Relaxed structures: Pm-3m LaCd(100) on Pm-3m FeNi3(100)

4 cells of LaCd(100) on 5 of FeNi3(100), with [001] along [012]; the film is strained by +0.3% and +0.3% in the plane and −0.6% along its normal. The learned potential PET-MAD placed the film on the substrate, for up to three pairs of terminations. DFT then relaxed up to 6 Å on each side of the interface, with the rest of the substrate held and the rest of the film rigid, and the same atoms of each slab alone.

The interface (12 Cd, 20 Fe, 12 La and 60 Ni atoms), relaxed in r2SCAN+rVV10:
104
Lattice="3.5046 7.0092 0 -7.0092 3.5046 0 0 0 38.4" pbc="T T F"
Fe 0 0 7.15
Ni -1.752 1.752 7.15
Fe -3.505 3.505 7.15
Fe 0 3.505 7.15
Ni -5.257 5.257 7.15
Ni -1.752 5.257 7.15
Ni 1.752 5.257 7.15
Fe -3.505 7.009 7.15
Fe 0 7.009 7.15
Ni -1.752 8.761 7.15
Ni -3.505 1.752 8.902
Ni 0 1.752 8.902
Ni -5.257 3.505 8.902
Ni -1.752 3.505 8.902
Ni 1.752 3.505 8.902
Ni -3.505 5.257 8.902
Ni 0 5.257 8.902
Ni -1.752 7.009 8.902
Ni 1.752 7.009 8.902
Ni -3.505 8.761 8.902
Fe 0 0 10.654
Ni -1.752 1.752 10.654
Fe -3.505 3.505 10.654
Fe 0 3.505 10.654
Ni -5.257 5.257 10.654
Ni -1.752 5.257 10.654
Ni 1.752 5.257 10.654
Fe -3.505 7.009 10.654
Fe 0 7.009 10.654
Ni -1.752 8.761 10.654
Ni -3.505 1.752 12.406
Ni 0 1.752 12.406
Ni -5.257 3.505 12.406
Ni -1.752 3.505 12.406
Ni 1.752 3.505 12.406
Ni -3.505 5.257 12.406
Ni 0 5.257 12.406
Ni -1.752 7.009 12.406
Ni 1.752 7.009 12.406
Ni -3.505 8.761 12.406
Fe 0 0 14.159
Ni -1.752 1.752 14.159
Fe -3.505 3.505 14.159
Fe 0 3.505 14.159
Ni -5.257 5.257 14.159
Ni -1.752 5.257 14.159
Ni 1.752 5.257 14.159
Fe -3.505 7.009 14.159
Fe 0 7.009 14.159
Ni -1.752 8.761 14.159
Ni -3.505 1.752 15.916
Ni 0 1.754 15.902
Ni -5.258 3.506 15.916
Ni -1.752 3.506 15.916
Ni 1.751 3.505 15.91
Ni -3.505 5.259 15.916
Ni -0.001 5.258 15.91
Ni -1.753 7.01 15.902
Ni 1.753 7.011 15.91
Ni -3.504 8.762 15.91
Fe -3.506 3.506 17.648
Ni 1.751 5.258 17.635
Ni -1.734 1.734 17.671
Fe -6.984 3.53 17.689
Fe -0.025 3.482 17.691
Ni -5.276 5.282 17.671
Ni -1.731 5.277 17.67
Fe -3.481 6.986 17.69
Fe -0.025 7.037 17.69
Ni -1.774 8.744 17.671
Ni -3.532 1.794 19.372
Ni -5.219 3.534 19.37
Ni -1.793 3.481 19.37
Ni 1.722 3.542 19.361
Ni -3.478 5.22 19.368
Ni 0.034 5.29 19.358
Ni 1.782 6.978 19.356
Ni -3.539 8.734 19.358
Ni -0.001 1.754 19.491
Ni -1.752 7.01 19.491
La -0.89 4.411 21.555
La -4.428 6.093 21.555
La 0.932 7.889 21.554
La -2.6 9.565 21.554
Cd 0.006 1.731 23.643
Cd -1.746 6.99 23.643
Cd -3.502 3.49 23.699
Cd 1.758 5.243 23.693
La -0.868 4.36 25.52
La -4.373 6.12 25.521
La 0.877 7.868 25.521
La -2.626 9.623 25.522
Cd 0.005 1.735 27.566
Cd -3.5 3.487 27.566
Cd 1.757 5.24 27.566
Cd -1.748 6.992 27.566
La -0.876 4.351 29.517
La -4.381 6.104 29.517
La 0.876 7.856 29.517
La -2.628 9.608 29.517
Cd 0.003 1.723 31.325
Cd -3.502 3.475 31.325
Cd 1.755 5.227 31.325
Cd -1.75 6.98 31.325

The strained slab of Pm-3m LaCd(100) alone (12 Cd and 12 La atoms), relaxed in r2SCAN+rVV10:
24
Lattice="3.5046 7.0092 0 -7.0092 3.5046 0 0 0 23.04" pbc="T T F"
La -0.869 4.36 6.72
La -4.376 6.115 6.71
La 0.887 7.873 6.717
La -2.62 9.627 6.708
Cd 0.013 1.732 8.527
Cd -3.503 3.49 8.521
Cd 1.765 5.241 8.512
Cd -1.748 6.998 8.507
La -0.868 4.368 10.474
La -4.371 6.119 10.48
La 0.883 7.869 10.476
La -2.621 9.619 10.482
Cd 0.007 1.736 12.464
Cd -3.498 3.488 12.464
Cd 1.759 5.241 12.464
Cd -1.745 6.993 12.464
La -0.874 4.352 14.416
La -4.378 6.105 14.416
La 0.879 7.857 14.416
La -2.626 9.609 14.416
Cd 0.005 1.724 16.224
Cd -3.499 3.476 16.224
Cd 1.757 5.228 16.224
Cd -1.747 6.981 16.224

The interface (12 Cd, 20 Fe, 12 La and 60 Ni atoms), relaxed in r2SCAN+rVV10:
104
Lattice="3.5046 7.0092 0 -7.0092 3.5046 0 0 0 38.4" pbc="T T F"
Ni -3.505 1.752 7.137
Ni 0 1.752 7.137
Ni -5.257 3.505 7.137
Ni -1.752 3.505 7.137
Ni 1.752 3.505 7.137
Ni -3.505 5.257 7.137
Ni 0 5.257 7.137
Ni -1.752 7.009 7.137
Ni 1.752 7.009 7.137
Ni -3.505 8.761 7.137
Fe 0 0 8.889
Ni -1.752 1.752 8.889
Fe -3.505 3.505 8.889
Fe 0 3.505 8.889
Ni -5.257 5.257 8.889
Ni -1.752 5.257 8.889
Ni 1.752 5.257 8.889
Fe -3.505 7.009 8.889
Fe 0 7.009 8.889
Ni -1.752 8.761 8.889
Ni -3.505 1.752 10.642
Ni 0 1.752 10.642
Ni -5.257 3.505 10.642
Ni -1.752 3.505 10.642
Ni 1.752 3.505 10.642
Ni -3.505 5.257 10.642
Ni 0 5.257 10.642
Ni -1.752 7.009 10.642
Ni 1.752 7.009 10.642
Ni -3.505 8.761 10.642
Fe 0 0 12.394
Ni -1.752 1.752 12.394
Fe -3.505 3.505 12.394
Fe 0 3.505 12.394
Ni -5.257 5.257 12.394
Ni -1.752 5.257 12.394
Ni 1.752 5.257 12.394
Fe -3.505 7.009 12.394
Fe 0 7.009 12.394
Ni -1.752 8.761 12.394
Ni -3.505 1.752 14.146
Ni 0 1.752 14.146
Ni -5.257 3.505 14.146
Ni -1.752 3.505 14.146
Ni 1.752 3.505 14.146
Ni -3.505 5.257 14.146
Ni 0 5.257 14.146
Ni -1.752 7.009 14.146
Ni 1.752 7.009 14.146
Ni -3.505 8.761 14.146
Ni -1.748 1.752 15.886
Fe -7.005 3.511 15.896
Fe -3.513 3.509 15.894
Fe 0.008 3.5 15.896
Ni -5.257 5.257 15.89
Ni -1.756 5.257 15.888
Ni 1.752 5.252 15.888
Fe -3.51 7 15.895
Fe 0 7.008 15.886
Ni -1.752 8.765 15.887
Ni -1.755 3.504 17.602
Ni 0.004 5.266 17.624
Ni -1.743 7.006 17.621
Ni 1.742 7.011 17.622
Ni -3.505 8.757 17.601
Ni -0.001 8.751 17.62
Ni 0.014 1.733 17.659
Ni -5.237 3.519 17.658
Ni 1.736 3.487 17.664
Ni -3.523 5.274 17.663
Ni -1.769 1.713 19.308
Ni -1.744 5.29 19.299
Ni 1.721 5.268 19.308
Ni -1.712 8.746 19.298
Fe -3.398 3.533 19.385
Fe -0.11 3.462 19.367
Fe -3.533 7.117 19.39
Fe -3.461 10.403 19.364
Ni -5.264 5.257 19.486
Fe 0.001 6.995 19.499
La -1.006 1.101 21.756
La -4.678 2.42 21.76
La 1.205 4.429 21.754
La -2.496 5.734 21.758
Cd -5.254 5.166 23.794
Cd 0.008 6.913 23.774
Cd -1.738 3.409 23.901
Cd -3.494 8.664 23.9
La -0.855 0.752 25.677
La -4.345 2.545 25.675
La 0.861 4.274 25.677
La -2.632 6.06 25.674
Cd -1.744 3.406 27.727
Cd -5.248 5.158 27.727
Cd 0.009 6.911 27.727
Cd -3.496 8.663 27.727
La -0.872 0.766 29.678
La -4.377 2.518 29.678
La 0.88 4.27 29.678
La -2.625 6.023 29.678
Cd -1.746 3.394 31.486
Cd -5.25 5.146 31.486
Cd 0.007 6.899 31.486
Cd -3.498 8.651 31.486

The interface (12 Cd, 20 Fe, 12 La and 60 Ni atoms), relaxed in r2SCAN+rVV10:
104
Lattice="3.5046 7.0092 0 -7.0092 3.5046 0 0 0 38.4" pbc="T T F"
Fe 0 0 7.585
Ni -1.752 1.752 7.585
Fe -3.505 3.505 7.585
Fe 0 3.505 7.585
Ni -5.257 5.257 7.585
Ni -1.752 5.257 7.585
Ni 1.752 5.257 7.585
Fe -3.505 7.009 7.585
Fe 0 7.009 7.585
Ni -1.752 8.761 7.585
Ni -3.505 1.752 9.338
Ni 0 1.752 9.338
Ni -5.257 3.505 9.338
Ni -1.752 3.505 9.338
Ni 1.752 3.505 9.338
Ni -3.505 5.257 9.338
Ni 0 5.257 9.338
Ni -1.752 7.009 9.338
Ni 1.752 7.009 9.338
Ni -3.505 8.761 9.338
Fe 0 0 11.09
Ni -1.752 1.752 11.09
Fe -3.505 3.505 11.09
Fe 0 3.505 11.09
Ni -5.257 5.257 11.09
Ni -1.752 5.257 11.09
Ni 1.752 5.257 11.09
Fe -3.505 7.009 11.09
Fe 0 7.009 11.09
Ni -1.752 8.761 11.09
Ni -3.505 1.752 12.842
Ni 0 1.752 12.842
Ni -5.257 3.505 12.842
Ni -1.752 3.505 12.842
Ni 1.752 3.505 12.842
Ni -3.505 5.257 12.842
Ni 0 5.257 12.842
Ni -1.752 7.009 12.842
Ni 1.752 7.009 12.842
Ni -3.505 8.761 12.842
Fe 0 0 14.595
Ni -1.752 1.752 14.595
Fe -3.505 3.505 14.595
Fe 0 3.505 14.595
Ni -5.257 5.257 14.595
Ni -1.752 5.257 14.595
Ni 1.752 5.257 14.595
Fe -3.505 7.009 14.595
Fe 0 7.009 14.595
Ni -1.752 8.761 14.595
Ni -0.006 1.75 16.34
Ni -5.254 3.502 16.345
Ni -1.754 3.496 16.348
Ni 1.751 3.511 16.334
Ni -3.497 5.253 16.338
Ni -0.008 5.262 16.345
Ni -1.746 7.016 16.346
Ni 1.743 7.01 16.343
Ni -3.504 8.771 16.345
Ni 0.003 8.755 16.345
Ni -5.249 5.271 18.047
Fe -0.008 0.008 18.136
Ni -1.761 1.713 18.106
Fe -3.499 3.488 18.136
Fe -0.01 3.5 18.118
Ni -1.751 5.257 18.09
Ni 1.728 5.279 18.073
Fe -3.496 7.022 18.098
Ni -1.727 8.774 18.104
Fe -0.019 7.003 18.181
Ni -5.235 7.046 19.716
Ni 0.008 1.757 19.816
Ni -1.763 3.438 19.767
Ni -5.251 3.554 19.82
Ni -3.524 5.265 19.763
Ni -1.813 7.018 19.816
Ni -3.453 8.795 19.759
Ni -0.029 5.194 19.852
Ni 1.738 7.009 19.88
Ni -0.022 8.755 19.932
Cd 2.079 5.168 21.794
Cd -5.243 5.693 21.826
Cd -2.381 4.57 21.919
Cd -0.404 6.716 21.913
La -1.722 9.562 22.236
La -1.355 1.515 22.259
La -3.191 6.73 23.984
La 0.134 4.431 24.075
Cd -2.904 3.563 24.83
Cd -5.808 4.963 24.811
Cd 2.781 6.168 24.857
Cd -0.164 7.62 24.866
La -1.5 1.23 27.167
La -5.004 2.982 27.167
La 0.252 4.734 27.167
La -3.252 6.487 27.167
Cd -2.375 3.856 29.17
Cd -5.88 5.608 29.17
Cd -0.623 7.361 29.17
Cd -4.127 9.113 29.17
La -1.5 1.222 30.907
La -5.004 2.974 30.907
La 0.253 4.727 30.907
La -3.252 6.479 30.907

The strained slab of Pm-3m LaCd(100) alone (12 Cd and 12 La atoms), relaxed in r2SCAN+rVV10:
24
Lattice="3.5046 7.0092 0 -7.0092 3.5046 0 0 0 23.04" pbc="T T F"
Cd -2.389 3.832 6.626
Cd -5.894 5.584 6.626
Cd -0.637 7.337 6.626
Cd -4.141 9.089 6.626
La -1.513 1.204 8.547
La -5.018 2.956 8.547
La 0.239 4.708 8.547
La -3.265 6.46 8.547
Cd -2.389 3.833 10.516
Cd -5.894 5.585 10.516
Cd -0.637 7.337 10.516
Cd -4.142 9.09 10.516
La -1.514 1.205 12.484
La -5.018 2.958 12.484
La 0.239 4.71 12.484
La -3.266 6.462 12.484
Cd -2.389 3.831 14.488
Cd -5.893 5.584 14.488
Cd -0.637 7.336 14.488
Cd -4.141 9.088 14.488
La -1.514 1.198 16.224
La -5.018 2.95 16.224
La 0.239 4.702 16.224
La -3.266 6.454 16.224
